Relaxed surfaces of Ti7TaN8 (Fm-3m)

Miller indices refer to the conventional cell with roughly a = 8.6 Å. A slab's termination, or an adsorbate's site, needn't be the most stable one. Unless it was free, the lattice is the bulk crystal's, which may come from another functional.

A (100) slab (24 N, 3 Ta and 21 Ti atoms), relaxed in r2SCAN with the first 16 atoms held:
48
Lattice="6.0195 0 0 0 6.0195 0 0 0 25.5556" pbc="T T F"
N 0 0 11.735
N 3.01 0 11.721
Ti 1.505 1.505 11.721
Ti 4.515 1.505 11.721
N 0 3.01 11.721
N 3.01 3.01 11.706
Ti 1.505 4.515 11.721
Ti 4.515 4.515 11.721
Ti 0 0 13.849
Ti 3.01 0 13.849
N 1.495 1.495 13.849
N 4.525 1.495 13.849
Ti 0 3.01 13.849
Ta 3.01 3.01 13.849
N 1.495 4.525 13.849
N 4.525 4.525 13.849
N 0 0 7.392
N 3.01 0 7.434
N 0 3.01 7.434
N 3.01 3.01 7.425
Ti 1.511 1.511 7.594
Ti 4.509 1.511 7.594
Ti 1.511 4.509 7.594
Ti 4.509 4.509 7.594
Ta 0 0 9.599
Ti 3.01 0 9.621
N 1.52 1.52 9.588
N 4.5 1.52 9.588
Ti 0 3.01 9.621
Ti 3.01 3.01 9.617
N 1.52 4.5 9.588
N 4.5 4.5 9.588
N 0 0 15.974
N 3.01 0 15.976
Ti 1.513 1.513 15.953
Ti 4.507 1.513 15.953
N 0 3.01 15.976
N 3.01 3.01 15.997
Ti 1.513 4.507 15.953
Ti 4.507 4.507 15.953
Ta 0 0 17.97
Ti 3.01 0 17.959
Ti 0 3.01 17.959
Ti 3.01 3.01 17.97
N 1.503 1.503 18.174
N 4.516 1.503 18.174
N 1.503 4.516 18.174
N 4.516 4.516 18.174
